Relaxed point defects in ZrGe2O6 (Pbcn)

Each is one defect in a periodic cell, named by the atoms that it adds and removes. Nearby atoms may have rearranged, and its site needn't be the most stable one. Unless it was free, the lattice is the bulk crystal's, which may come from another functional.

Zr in place of one O atom (Ge32O95Zr17, charge +2), loosely relaxed in r2SCAN:
144
Lattice="0 -10.5018 0 0 -5.2509 9.9298 -13.715 0 0" pbc="T T T"
O -12.51 -7.397 0.043
O -12.531 -2.406 0.111
O -8.104 -10.181 0.232
O -8.058 -4.907 0.182
O -5.674 -8.325 0.346
O -1.188 -5.696 0.294
O -1.253 -0.474 0.299
O -5.686 -3.068 0.356
O -10.359 -0.752 0.746
O -10.526 -8.507 0.791
Ge -2.381 -6.979 0.834
O -10.111 -5.923 0.816
Ge -4.509 -4.388 0.847
O -10.404 -3.395 0.756
Ge -2.392 -1.816 0.848
Ge -4.512 -9.65 0.86
Zr -0.329 -9.316 1.147
Zr -0.053 -4.161 1.203
Zr -6.77 -6.694 1.252
Zr -6.835 -1.5 1.255
Ge -11.445 -6.948 1.519
Ge -11.391 -2.049 1.51
O -3.243 -8.567 1.633
Ge -9.141 -4.405 1.62
O -3.587 -11.193 1.666
O -3.58 -5.906 1.666
O -3.291 -3.312 1.673
Ge -8.905 -9.553 1.754
O -12.769 -11.256 1.994
O -7.8 -8.248 2.188
O -12.598 -5.715 2.152
O -8.021 -3.059 2.176
O -5.585 -10.128 2.325
Zr -11.329 -9.931 2.309
O -1.266 -7.51 2.277
O -5.606 -4.888 2.304
O -1.243 -2.322 2.282
O -12.545 -8.276 2.433
O -8.058 -5.575 2.677
O -12.386 -3.107 2.663
O -7.916 -10.879 2.797
O -1.225 -10.063 2.81
O -5.616 -7.408 2.837
O -1.162 -4.828 2.825
O -5.684 -2.186 2.844
O -10.514 -11.998 3.242
Ge -4.516 -11.363 3.344
O -10.421 -7.038 3.272
O -10.073 -4.449 3.332
Ge -2.344 -3.514 3.332
Ge -2.363 -8.728 3.357
Ge -4.488 -6.091 3.361
Zr -0.019 -6.44 3.731
Zr -6.817 -3.784 3.728
Zr -0.088 -11.731 3.767
Zr -6.735 -8.993 3.79
O -3.277 -12.466 4.139
Ge -9.146 -6.039 4.13
Ge -9.05 -11.446 4.177
O -3.59 -9.825 4.159
O -3.255 -7.202 4.16
O -3.574 -4.589 4.159
Ge -11.428 -3.6 4.183
Ge -10.967 -8.547 4.338
O -12.641 -10.15 4.417
O -7.985 -12.748 4.704
O -8.02 -7.404 4.656
O -12.58 -4.877 4.678
O -5.618 -10.856 4.81
O -1.204 -8.225 4.773
O -5.623 -5.61 4.798
O -1.243 -3.001 4.78
O -12.471 -12.817 5.114
O -8.112 -10.095 5.132
O -12.375 -7.559 5.123
O -8.069 -4.884 5.19
O -1.21 -10.968 5.288
O -1.155 -5.721 5.304
O -5.681 -3.089 5.319
O -5.657 -8.301 5.352
Ge -2.38 -12.277 5.809
O -10.118 -11.143 5.765
Ge -4.501 -9.647 5.843
Ge -2.341 -7.016 5.837
O -10.159 -5.87 5.801
Ge -4.533 -4.42 5.837
O -10.404 -3.273 5.769
O -10.315 -8.447 6.007
Zr -13.645 -9.411 6.075
Zr -0.049 -4.113 6.226
Zr -6.787 -12.019 6.256
Zr -6.87 -6.716 6.25
O -3.305 -13.802 6.615
Ge -11.344 -12.277 6.566
O -3.586 -11.175 6.633
O -3.263 -8.547 6.623
O -3.584 -5.921 6.638
Ge -9.192 -4.387 6.641
Ge -9.126 -9.676 6.658
Ge -11.382 -6.954 6.67
O -12.533 -10.964 7.03
O -7.955 -8.353 7.144
O -8.001 -13.595 7.161
O -1.266 -12.776 7.237
O -12.591 -5.699 7.17
O -5.615 -10.145 7.283
O -1.258 -7.469 7.295
O -5.638 -4.902 7.288
O -12.483 -13.495 7.571
O -8.062 -10.904 7.638
O -12.49 -8.265 7.56
O -1.121 -10.012 7.716
O -8.125 -5.62 7.677
O -5.68 -12.687 7.815
O -5.702 -7.416 7.811
O -1.175 -4.779 7.8
O -10.413 -12.472 8.236
Ge -2.397 -13.98 8.264
Ge -4.511 -11.343 8.305
O -10.108 -9.875 8.272
Ge -2.323 -8.745 8.274
O -10.469 -7.22 8.302
Ge -4.521 -6.115 8.318
O -10.179 -4.585 8.289
Zr -0.025 -11.623 8.609
Zr -6.85 -14.286 8.728
Zr -6.836 -9.012 8.718
Zr -0.043 -6.424 8.7
Ge -11.433 -13.952 9.05
Ge -11.407 -8.813 8.984
O -3.589 -15.088 9.105
O -3.311 -12.457 9.104
Ge -9.174 -11.403 9.089
O -3.558 -9.835 9.102
O -3.308 -7.232 9.115
Ge -9.249 -6.118 9.124
O -7.997 -12.688 9.647
O -12.571 -10.09 9.558
O -8.043 -7.42 9.636
O -12.613 -15.228 9.703
O -1.288 -13.433 9.686
O -5.601 -10.842 9.748
O -1.262 -8.251 9.745
O -5.627 -5.603 9.77

Zr in place of one O atom (Ge32O95Zr17, charge +4), loosely relaxed in r2SCAN:
144
Lattice="0 -10.5018 0 0 -5.2509 9.9298 -13.715 0 0" pbc="T T T"
O -7.984 -10.212 0.117
O -12.403 -7.491 0.114
O -12.538 -2.39 0.136
O -8.07 -4.932 0.191
O -1.182 -5.72 0.333
O -1.199 -0.464 0.334
O -5.748 -8.341 0.357
O -5.686 -3.053 0.355
O -10.365 -8.662 0.803
Ge -4.473 -4.362 0.847
O -10.428 -3.453 0.757
O -10.235 -0.849 0.753
Ge -4.549 -9.65 0.873
Ge -8.621 -8.781 0.876
Ge -2.364 -7.017 0.859
O -10.097 -6.004 0.853
Ge -2.366 -1.773 0.87
Zr -0.18 -9.333 1.184
Zr -0.077 -4.159 1.223
Zr -6.822 -1.52 1.215
Zr -6.649 -6.581 1.305
Ge -11.39 -2.096 1.516
Ge -11.447 -6.944 1.646
Ge -9.139 -4.402 1.64
O -3.625 -11.165 1.675
O -3.28 -8.558 1.658
O -3.582 -5.913 1.662
O -3.284 -3.274 1.681
O -12.586 -11.135 2.076
O -7.879 -8.042 2.218
O -12.653 -5.767 2.19
O -8.041 -3.016 2.158
O -5.749 -10.172 2.303
Zr -10.918 -10.061 2.28
O -1.221 -7.55 2.297
O -5.592 -4.866 2.291
O -1.231 -2.278 2.303
O -12.325 -8.477 2.4
O -8.037 -5.533 2.698
O -12.431 -3.112 2.657
O -8.681 -10.37 2.796
O -1.173 -10.065 2.823
O -5.626 -7.397 2.845
O -1.191 -4.812 2.841
O -5.727 -2.17 2.834
O -10.531 -12.182 3.303
Ge -4.543 -11.362 3.348
O -10.416 -7.129 3.255
O -10.11 -4.494 3.319
Ge -2.343 -3.471 3.342
Ge -2.347 -8.75 3.35
Ge -4.46 -6.097 3.37
Zr -6.838 -3.781 3.73
Zr -0.071 -11.681 3.79
Zr -6.893 -8.996 3.786
Zr -0.08 -6.4 3.792
O -3.298 -12.463 4.143
O -3.609 -9.826 4.133
Ge -9.195 -6.067 4.118
O -3.564 -4.582 4.146
Ge -9.127 -11.423 4.234
O -3.246 -7.21 4.155
Ge -11.426 -3.559 4.174
Ge -11.165 -8.742 4.41
O -7.962 -12.682 4.628
O -12.64 -10.105 4.591
O -8.054 -7.425 4.659
O -12.596 -4.841 4.68
O -5.627 -10.864 4.797
O -1.22 -8.228 4.79
O -5.613 -5.61 4.777
O -1.243 -2.976 4.786
O -12.483 -12.796 5.132
O -12.412 -7.541 5.122
O -8.041 -10.173 5.24
O -8.088 -4.886 5.16
O -1.223 -10.964 5.304
O -5.709 -8.333 5.307
O -1.196 -5.699 5.339
O -5.695 -3.093 5.319
Ge -2.381 -12.282 5.823
O -10.136 -11.134 5.798
Ge -4.519 -9.643 5.816
Ge -2.358 -7.041 5.843
O -10.169 -5.879 5.789
Ge -4.499 -4.41 5.794
O -10.408 -3.266 5.779
O -10.37 -8.489 6.025
Zr -6.802 -11.983 6.233
Zr -0.014 -9.395 6.176
Zr -6.852 -6.735 6.22
Zr -0.065 -4.106 6.228
O -3.298 -13.806 6.622
Ge -11.378 -12.269 6.579
O -3.588 -11.172 6.628
O -3.283 -8.558 6.629
Ge -11.392 -6.963 6.645
O -3.571 -5.927 6.635
Ge -9.185 -4.397 6.612
Ge -9.135 -9.663 6.682
O -7.974 -13.609 7.142
O -12.55 -10.969 7.101
O -7.965 -8.355 7.152
O -12.59 -5.699 7.155
O -5.608 -4.948 7.222
O -1.263 -12.781 7.261
O -5.622 -10.159 7.267
O -1.254 -7.512 7.286
O -12.507 -13.494 7.58
O -12.522 -8.255 7.591
O -8.119 -5.653 7.621
O -8.075 -10.92 7.688
O -5.656 -12.679 7.806
O -1.157 -10.059 7.78
O -5.683 -7.434 7.788
O -1.175 -4.797 7.819
O -10.418 -12.495 8.248
Ge -2.376 -13.986 8.291
Ge -4.473 -11.334 8.293
O -10.136 -9.877 8.286
Ge -2.325 -8.743 8.299
O -10.489 -7.235 8.289
Ge -4.482 -6.146 8.303
O -10.129 -4.585 8.301
Zr -6.666 -14.327 8.557
Zr -0.022 -11.652 8.668
Zr -6.822 -9.027 8.695
Zr -0.039 -6.422 8.691
Ge -11.451 -14.002 8.985
Ge -11.444 -8.818 8.996
O -3.615 -15.068 9.101
O -3.294 -12.459 9.119
Ge -9.24 -11.353 9.091
O -3.562 -9.825 9.113
O -3.278 -7.223 9.13
Ge -9.231 -6.182 9.063
O -12.575 -10.111 9.602
O -8.021 -7.44 9.604
O -12.554 -15.289 9.662
O -1.253 -13.462 9.727
O -8.066 -12.745 9.667
O -5.594 -10.823 9.726
O -5.606 -5.621 9.729
O -1.26 -8.25 9.765

Zr in place of one O atom (Ge32O95Zr17, charge +6), loosely relaxed in r2SCAN:
144
Lattice="0 -10.5018 0 0 -5.2509 9.9298 -13.715 0 0" pbc="T T T"
O -8.102 -10.147 0.135
O -12.478 -7.489 0.109
O -8.121 -4.876 0.128
O -12.539 -2.22 0.187
O -5.752 -3.093 0.315
O -1.198 -0.516 0.319
O -5.691 -8.349 0.428
O -1.142 -5.818 0.476
Ge -2.506 -6.954 0.71
O -10.204 -0.658 0.748
Ge -4.47 -9.669 0.838
O -10.152 -5.866 0.753
O -10.489 -3.247 0.788
Ge -2.395 -1.817 0.848
O -10.531 -8.557 0.892
Ge -4.58 -4.375 0.864
Zr -0.117 -9.46 1.064
Zr -6.866 -6.675 1.245
Zr -0.024 -4.07 1.247
Zr -6.891 -1.508 1.191
Ge -9.216 -9.737 1.511
Ge -11.43 -6.87 1.481
Ge -9.22 -4.324 1.551
Ge -11.435 -1.715 1.622
O -3.546 -11.144 1.687
O -3.089 -8.468 1.727
O -3.632 -5.912 1.662
O -3.35 -3.294 1.683
O -8.043 -3.072 2.146
O -12.496 -5.593 2.167
O -12.511 -10.78 2.293
O -5.592 -10.209 2.263
O -5.667 -4.912 2.315
O -1.298 -2.29 2.3
O -8.184 -8.426 2.415
O -13.117 -7.972 2.501
O -8.151 -10.958 2.566
O -8.187 -5.57 2.618
O -12.553 -2.888 2.667
O -1.19 -10.004 2.819
O -5.709 -7.426 2.827
O -1.207 -4.831 2.819
O -5.729 -2.201 2.79
O -10.149 -9.837 3.229
O -10.247 -4.469 3.23
Ge -4.544 -11.458 3.333
O -10.461 -7.184 3.288
Ge -2.393 -3.523 3.339
O -10.481 -1.903 3.292
Ge -4.535 -6.1 3.356
Ge -2.432 -8.864 3.468
Zr -6.526 -9.102 3.67
Zr -11.95 -8.995 3.74
Zr -6.856 -3.752 3.707
Zr -0.184 -11.721 3.778
Zr -13.68 -6.217 3.806
Ge -9.158 -11.444 4.068
Ge -9.24 -8.442 4.05
O -3.28 -7.22 4.117
Ge -9.312 -5.767 4.106
Ge -11.438 -3.38 4.117
O -3.329 -12.51 4.157
O -3.728 -9.864 4.151
O -3.615 -4.619 4.156
O -8.133 -7.19 4.627
O -7.965 -12.6 4.675
O -1.258 -8.211 4.726
O -12.569 -4.74 4.651
O -5.699 -10.876 4.782
O -12.819 -10.245 4.824
O -5.672 -5.636 4.799
O -1.279 -2.994 4.783
O -8.25 -9.847 4.877
O -12.576 -7.529 5.131
O -8.17 -4.718 5.12
O -12.538 -12.742 5.163
O -1.349 -10.965 5.311
O -5.72 -8.351 5.338
O -1.205 -5.675 5.339
O -5.696 -3.1 5.314
O -10.365 -8.529 5.602
O -10.134 -11.13 5.74
Ge -2.433 -12.319 5.85
Ge -2.366 -7.006 5.814
O -10.218 -5.838 5.752
Ge -4.546 -4.432 5.828
O -10.451 -3.222 5.773
Ge -4.561 -9.683 5.891
Zr -6.788 -12.069 6.278
Zr -0.157 -9.394 6.337
Zr -6.852 -6.702 6.272
Zr -0.039 -4.068 6.252
Ge -11.438 -6.99 6.524
O -3.314 -13.84 6.637
Ge -11.393 -12.236 6.596
O -3.679 -11.223 6.645
Ge -9.267 -9.664 6.647
O -3.293 -8.59 6.617
O -3.616 -5.951 6.637
Ge -9.233 -4.315 6.625
O -8.047 -8.35 7.052
O -12.607 -5.705 7.086
O -8.008 -13.578 7.18
O -12.589 -10.952 7.165
O -1.281 -12.791 7.281
O -5.686 -10.176 7.295
O -1.283 -7.564 7.263
O -5.654 -4.922 7.28
O -12.497 -13.477 7.625
O -8.126 -10.876 7.558
O -12.504 -8.245 7.583
O -8.146 -5.617 7.575
O -5.73 -7.436 7.788
O -1.169 -4.81 7.818
O -5.698 -12.728 7.858
O -1.258 -10.107 7.865
O -10.425 -12.472 8.247
O -10.477 -7.224 8.182
Ge -2.365 -14.019 8.28
Ge -4.576 -11.354 8.326
O -10.19 -9.839 8.251
Ge -2.421 -8.749 8.328
Ge -4.541 -6.133 8.309
O -10.163 -4.577 8.266
Zr -0.022 -6.441 8.633
Zr -6.836 -14.295 8.729
Zr -0.026 -11.671 8.691
Zr -6.917 -9.021 8.668
Ge -9.248 -6.142 9
O -3.568 -15.1 9.13
Ge -11.394 -13.986 9.058
O -3.357 -12.494 9.073
Ge -9.196 -11.382 9.05
O -3.626 -9.872 9.141
Ge -11.422 -8.721 9.059
O -3.332 -7.238 9.119
O -12.57 -15.322 9.568
O -12.625 -10.009 9.596
O -8.071 -7.425 9.557
O -8.038 -12.678 9.685
O -1.293 -13.46 9.773
O -5.672 -10.88 9.781
O -1.299 -8.284 9.764
O -5.618 -5.61 9.751

Zr in place of one O atom (Ge32O95Zr17, charge +3, atomic moments summing to 0.8 μB), loosely relaxed in r2SCAN:
144
Lattice="0 -10.5018 0 0 -5.2509 9.9298 -13.715 0 0" pbc="T T T"
O -12.423 -7.413 0.064
O -12.505 -2.393 0.119
O -8.071 -10.18 0.16
O -8.052 -4.912 0.179
O -1.178 -5.7 0.305
O -1.252 -0.474 0.305
O -5.686 -8.324 0.352
O -5.689 -3.062 0.358
O -10.383 -3.399 0.748
Ge -2.381 -6.979 0.838
O -10.098 -5.94 0.827
Ge -4.507 -4.383 0.848
O -10.299 -0.738 0.779
Ge -4.52 -9.651 0.862
O -10.437 -8.566 0.851
Ge -2.394 -1.813 0.854
Zr -0.337 -9.325 1.155
Zr -6.766 -6.68 1.238
Zr -0.056 -4.16 1.217
Zr -6.834 -1.501 1.248
Ge -11.36 -2.072 1.517
Ge -8.885 -9.469 1.568
O -3.245 -8.569 1.633
Ge -11.426 -6.935 1.569
Ge -9.129 -4.41 1.62
O -3.597 -11.188 1.671
O -3.584 -5.908 1.667
O -3.294 -3.307 1.676
O -12.791 -11.261 2
O -7.873 -8.204 2.203
O -12.61 -5.727 2.169
O -8.025 -3.049 2.171
O -5.626 -10.135 2.318
Zr -11.349 -9.986 2.311
O -1.26 -7.519 2.279
O -5.608 -4.883 2.3
O -1.244 -2.321 2.29
O -12.509 -8.309 2.432
O -8.079 -10.784 2.731
O -8.055 -5.57 2.68
O -12.371 -3.115 2.663
O -1.226 -10.065 2.821
O -5.64 -7.406 2.832
O -1.169 -4.827 2.832
O -5.707 -2.169 2.844
O -10.541 -11.962 3.242
Ge -4.523 -11.359 3.345
O -10.428 -7.045 3.281
O -10.078 -4.452 3.331
Ge -2.351 -3.51 3.337
Ge -2.369 -8.729 3.359
Ge -4.495 -6.094 3.358
Zr -0.045 -6.437 3.747
Zr -6.82 -3.784 3.725
Zr -0.098 -11.734 3.783
Zr -6.763 -8.98 3.787
O -3.283 -12.463 4.141
Ge -9.15 -6.036 4.132
Ge -9.079 -11.43 4.192
O -3.601 -9.824 4.155
O -3.261 -7.204 4.157
O -3.577 -4.591 4.157
Ge -11.44 -3.625 4.196
Ge -10.984 -8.57 4.343
O -12.626 -10.147 4.422
O -7.981 -12.717 4.67
O -8.026 -7.4 4.66
O -12.594 -4.888 4.692
O -5.631 -10.847 4.802
O -1.21 -8.224 4.777
O -5.624 -5.61 4.793
O -1.247 -2.999 4.785
O -12.474 -12.825 5.118
O -8.118 -10.093 5.131
O -12.381 -7.566 5.121
O -8.073 -4.873 5.179
O -1.211 -10.965 5.298
O -5.665 -8.304 5.341
O -1.169 -5.718 5.317
O -5.684 -3.088 5.315
Ge -2.382 -12.279 5.815
O -10.125 -11.142 5.773
Ge -4.505 -9.643 5.839
Ge -2.349 -7.023 5.843
O -10.165 -5.868 5.797
Ge -4.528 -4.418 5.829
O -10.405 -3.273 5.766
O -10.322 -8.454 6.006
Zr -13.652 -9.411 6.089
Zr -6.786 -12.009 6.245
Zr -6.859 -6.716 6.244
Zr -0.062 -4.114 6.237
O -3.302 -13.803 6.618
Ge -11.35 -12.282 6.569
O -3.587 -11.172 6.63
O -3.263 -8.55 6.626
O -3.583 -5.922 6.64
Ge -9.186 -4.384 6.629
Ge -9.126 -9.672 6.665
Ge -11.387 -6.956 6.662
O -12.534 -10.97 7.04
O -7.996 -13.59 7.145
O -7.956 -8.352 7.145
O -1.262 -12.776 7.244
O -12.59 -5.701 7.182
O -5.614 -10.144 7.278
O -1.252 -7.481 7.295
O -5.632 -4.905 7.276
O -12.486 -13.499 7.583
O -8.06 -10.906 7.636
O -12.492 -8.267 7.566
O -8.124 -5.628 7.647
O -1.114 -10.022 7.731
O -5.67 -12.68 7.807
O -5.696 -7.418 7.807
O -1.17 -4.783 7.819
O -10.401 -12.49 8.236
Ge -2.394 -13.977 8.271
Ge -4.5 -11.337 8.302
O -10.11 -9.885 8.275
Ge -2.317 -8.748 8.28
O -10.472 -7.225 8.299
Ge -4.512 -6.12 8.317
O -10.166 -4.591 8.291
Zr -0.013 -11.628 8.629
Zr -6.809 -14.272 8.686
Zr -6.827 -9.013 8.71
Zr -0.045 -6.432 8.703
Ge -11.421 -13.965 9.037
Ge -11.408 -8.82 8.983
O -3.59 -15.083 9.107
O -3.306 -12.457 9.109
Ge -9.169 -11.408 9.086
O -3.554 -9.834 9.107
O -3.299 -7.233 9.118
Ge -9.235 -6.139 9.083
O -8.001 -12.7 9.648
O -12.569 -10.09 9.575
O -8.039 -7.42 9.629
O -12.571 -15.23 9.746
O -1.268 -13.424 9.688
O -5.598 -10.837 9.742
O -1.252 -8.249 9.751
O -5.623 -5.605 9.763

Zr in place of one O atom (Ge32O95Zr17, charge +1, atomic moments summing to 0.8 μB), loosely relaxed in r2SCAN:
144
Lattice="0 -10.5018 0 0 -5.2509 9.9298 -13.715 0 0" pbc="T T T"
O -12.539 -7.463 0.083
O -12.55 -2.418 0.092
O -8.127 -10.156 0.229
O -8.066 -4.905 0.197
O -5.673 -8.316 0.336
O -1.201 -5.722 0.277
O -1.248 -0.476 0.29
O -5.683 -3.066 0.351
O -10.44 -3.428 0.749
O -10.541 -8.568 0.814
Ge -2.381 -7.007 0.832
O -10.11 -5.955 0.834
Ge -4.509 -4.39 0.838
Ge -2.391 -1.81 0.831
O -10.346 -0.775 0.822
Ge -4.506 -9.638 0.851
Zr -0.243 -9.327 1.146
Zr -0.073 -4.183 1.189
Zr -6.769 -6.682 1.258
Zr -6.841 -1.474 1.253
Ge -11.432 -7.011 1.537
Ge -11.436 -2.079 1.506
O -3.251 -8.555 1.639
Ge -9.154 -4.401 1.626
O -3.582 -11.189 1.652
O -3.58 -5.913 1.657
O -3.298 -3.314 1.661
Ge -8.936 -9.524 1.756
O -12.78 -11.242 1.981
O -12.598 -5.761 2.133
O -7.816 -8.222 2.191
O -8.032 -3.042 2.156
O -5.553 -10.093 2.329
O -1.24 -7.518 2.275
O -5.603 -4.876 2.304
O -1.265 -2.324 2.268
O -12.484 -8.349 2.474
Zr -11.257 -10.067 2.567
O -12.493 -3.15 2.623
O -8.038 -5.552 2.685
O -7.847 -10.838 2.769
O -1.206 -10.062 2.799
O -5.619 -7.396 2.839
O -1.175 -4.842 2.813
O -5.678 -2.169 2.83
Ge -4.507 -11.348 3.333
Ge -2.34 -8.724 3.346
O -10.4 -6.996 3.281
O -10.072 -4.468 3.322
Ge -2.349 -3.519 3.316
O -10.578 -1.839 3.252
Ge -4.49 -6.083 3.36
Zr -0.118 -11.752 3.747
Zr -13.702 -6.431 3.74
Zr -6.841 -3.736 3.717
Zr -6.745 -8.991 3.786
O -3.278 -12.462 4.128
Ge -9.126 -11.319 4.12
Ge -9.132 -5.992 4.136
Ge -11.399 -3.503 4.124
O -3.567 -9.819 4.159
O -3.243 -7.194 4.151
O -3.58 -4.581 4.155
O -12.595 -10.212 4.416
Ge -10.867 -8.456 4.366
O -12.543 -4.839 4.643
O -8.036 -12.671 4.654
O -8.033 -7.387 4.664
O -5.601 -10.847 4.8
O -1.184 -8.225 4.768
O -5.629 -5.601 4.797
O -1.255 -3.005 4.769
O -12.499 -12.815 5.131
O -12.345 -7.553 5.126
O -8.042 -10.099 5.202
O -8.067 -4.849 5.196
O -1.209 -10.969 5.279
O -5.655 -8.293 5.344
O -1.141 -5.717 5.291
O -5.704 -3.07 5.311
Ge -2.387 -12.278 5.803
O -10.108 -11.141 5.842
Ge -4.501 -9.639 5.835
Ge -2.333 -7.006 5.827
O -10.148 -5.862 5.814
Ge -4.55 -4.403 5.828
O -10.42 -3.273 5.782
Zr -13.62 -9.425 6.064
O -10.276 -8.414 6.059
Zr -6.846 -11.985 6.216
Zr -0.013 -4.108 6.192
Zr -6.874 -6.711 6.259
O -3.317 -13.793 6.609
Ge -11.339 -12.284 6.583
O -3.582 -11.168 6.627
O -3.261 -8.541 6.611
O -3.586 -5.913 6.626
Ge -9.204 -4.376 6.647
Ge -9.115 -9.682 6.682
Ge -11.371 -6.943 6.692
O -12.538 -10.973 7.04
O -12.594 -5.696 7.148
O -8.022 -13.574 7.156
O -1.269 -12.773 7.229
O -7.955 -8.339 7.165
O -5.613 -10.129 7.278
O -1.257 -7.47 7.281
O -5.641 -4.89 7.283
O -12.487 -13.491 7.586
O -12.482 -8.272 7.552
O -8.049 -10.893 7.68
O -1.11 -10.012 7.701
O -8.127 -5.607 7.684
O -5.706 -12.668 7.791
O -5.701 -7.404 7.809
O -1.177 -4.776 7.764
Ge -2.385 -13.986 8.256
O -10.429 -12.479 8.273
Ge -4.521 -11.35 8.289
O -10.105 -9.876 8.292
Ge -2.321 -8.752 8.258
O -10.486 -7.205 8.337
Ge -4.52 -6.106 8.31
O -10.185 -4.595 8.298
Zr -0.029 -11.645 8.609
Zr -6.854 -14.264 8.718
Zr -6.835 -9.01 8.724
Zr -0.059 -6.409 8.691
Ge -11.42 -8.83 8.983
O -3.588 -15.085 9.096
Ge -11.436 -13.981 9.066
O -3.312 -12.464 9.092
Ge -9.181 -11.409 9.109
O -3.559 -9.839 9.089
O -3.309 -7.229 9.101
Ge -9.257 -6.108 9.151
O -12.63 -15.272 9.633
O -12.575 -10.119 9.554
O -8.046 -7.409 9.639
O -1.29 -13.464 9.693
O -8.001 -12.69 9.659
O -5.604 -10.842 9.741
O -1.274 -8.263 9.734
O -5.63 -5.59 9.766

Zr in place of one O atom (Ge32O95Zr17, charge +5, atomic moments summing to 0.7 μB), loosely relaxed in r2SCAN:
144
Lattice="0 -10.5018 0 0 -5.2509 9.9298 -13.715 0 0" pbc="T T T"
O -8.109 -10.154 0.129
O -12.465 -7.475 0.088
O -8.124 -4.878 0.125
O -12.535 -2.213 0.179
O -5.75 -3.104 0.323
O -1.201 -0.501 0.327
O -5.759 -8.362 0.434
O -1.137 -5.73 0.401
O -10.207 -0.663 0.743
Ge -4.502 -9.669 0.837
O -10.162 -5.871 0.758
O -10.484 -3.246 0.784
Ge -2.397 -1.809 0.849
O -10.521 -8.559 0.882
Ge -2.383 -6.98 0.896
Ge -4.573 -4.389 0.872
Zr -0.108 -9.442 1.08
Zr -6.871 -6.68 1.239
Zr -0.025 -4.067 1.223
Zr -6.886 -1.52 1.2
Ge -9.218 -9.744 1.506
Ge -11.444 -6.886 1.491
Ge -9.225 -4.332 1.552
Ge -11.436 -1.718 1.624
O -3.574 -11.18 1.679
O -3.259 -8.555 1.702
O -3.651 -5.903 1.679
O -3.342 -3.301 1.68
O -12.512 -5.594 2.159
O -8.046 -3.081 2.153
O -12.499 -10.785 2.302
O -5.622 -10.235 2.263
O -5.688 -4.907 2.317
O -1.3 -2.28 2.298
O -8.175 -8.437 2.414
O -12.993 -7.976 2.481
O -8.164 -10.975 2.557
O -8.196 -5.577 2.617
O -12.553 -2.889 2.659
O -1.18 -9.985 2.81
O -5.726 -7.419 2.835
O -1.209 -4.814 2.805
O -5.726 -2.206 2.805
O -10.136 -9.839 3.228
O -10.258 -4.475 3.227
Ge -4.531 -11.451 3.329
O -10.438 -7.183 3.293
Ge -2.395 -3.517 3.335
O -10.48 -1.911 3.295
Ge -2.438 -8.801 3.398
Ge -4.545 -6.088 3.353
Zr -6.509 -9.103 3.674
Zr -6.853 -3.75 3.715
Zr -0.188 -11.715 3.77
Zr -11.917 -9.005 3.775
Zr -0.011 -6.245 3.765
Ge -9.219 -8.441 4.044
Ge -9.155 -11.454 4.068
O -3.708 -9.849 4.141
O -3.322 -7.216 4.14
Ge -9.318 -5.77 4.105
Ge -11.457 -3.395 4.113
O -3.329 -12.509 4.162
O -3.62 -4.607 4.16
O -8.125 -7.185 4.635
O -12.597 -4.752 4.635
O -7.949 -12.588 4.686
O -1.273 -8.213 4.731
O -5.68 -10.879 4.791
O -12.827 -10.249 4.827
O -5.68 -5.626 4.801
O -1.281 -2.996 4.78
O -8.24 -9.848 4.873
O -12.578 -7.525 5.122
O -8.182 -4.71 5.114
O -12.544 -12.744 5.154
O -1.346 -10.97 5.306
O -5.715 -8.358 5.349
O -1.217 -5.679 5.325
O -5.691 -3.098 5.325
O -10.356 -8.532 5.595
O -10.136 -11.13 5.735
Ge -2.374 -7.011 5.807
O -10.225 -5.837 5.752
Ge -4.539 -4.428 5.835
O -10.455 -3.223 5.764
Ge -2.425 -12.323 5.852
Ge -4.541 -9.695 5.891
Zr -0.053 -4.078 6.246
Zr -6.761 -12.064 6.295
Zr -0.169 -9.384 6.325
Zr -6.841 -6.707 6.276
Ge -11.452 -6.983 6.52
Ge -11.405 -12.239 6.591
Ge -9.259 -9.668 6.642
O -3.296 -8.585 6.623
O -3.622 -5.951 6.634
Ge -9.236 -4.312 6.622
O -3.313 -13.834 6.652
O -3.657 -11.228 6.663
O -8.037 -8.358 7.055
O -12.617 -5.703 7.088
O -8.005 -13.574 7.174
O -12.595 -10.952 7.159
O -1.276 -12.788 7.28
O -5.666 -10.197 7.302
O -1.287 -7.552 7.26
O -5.662 -4.926 7.277
O -12.492 -13.491 7.609
O -8.124 -10.881 7.557
O -12.502 -8.243 7.572
O -8.149 -5.621 7.568
O -1.266 -10.091 7.844
O -5.724 -7.438 7.794
O -1.188 -4.803 7.817
O -5.668 -12.739 7.874
O -10.425 -12.472 8.233
O -10.186 -9.836 8.245
O -10.474 -7.223 8.175
Ge -2.369 -13.989 8.317
Ge -2.423 -8.74 8.327
Ge -4.538 -6.122 8.31
O -10.161 -4.577 8.262
Ge -4.524 -11.381 8.366
Zr -0.039 -6.426 8.64
Zr -6.846 -14.298 8.726
Zr -0.044 -11.66 8.69
Zr -6.897 -9.035 8.667
Ge -9.208 -11.381 9.049
Ge -9.243 -6.148 8.998
O -3.594 -15.091 9.119
Ge -11.398 -13.985 9.05
O -3.634 -9.851 9.14
Ge -11.418 -8.712 9.051
O -3.331 -7.228 9.118
O -3.292 -12.472 9.168
O -12.569 -15.319 9.572
O -12.607 -10 9.585
O -8.065 -7.43 9.555
O -8.056 -12.677 9.679
O -1.292 -8.256 9.75
O -5.634 -5.615 9.747
O -1.241 -13.473 9.762
O -5.667 -10.888 9.784
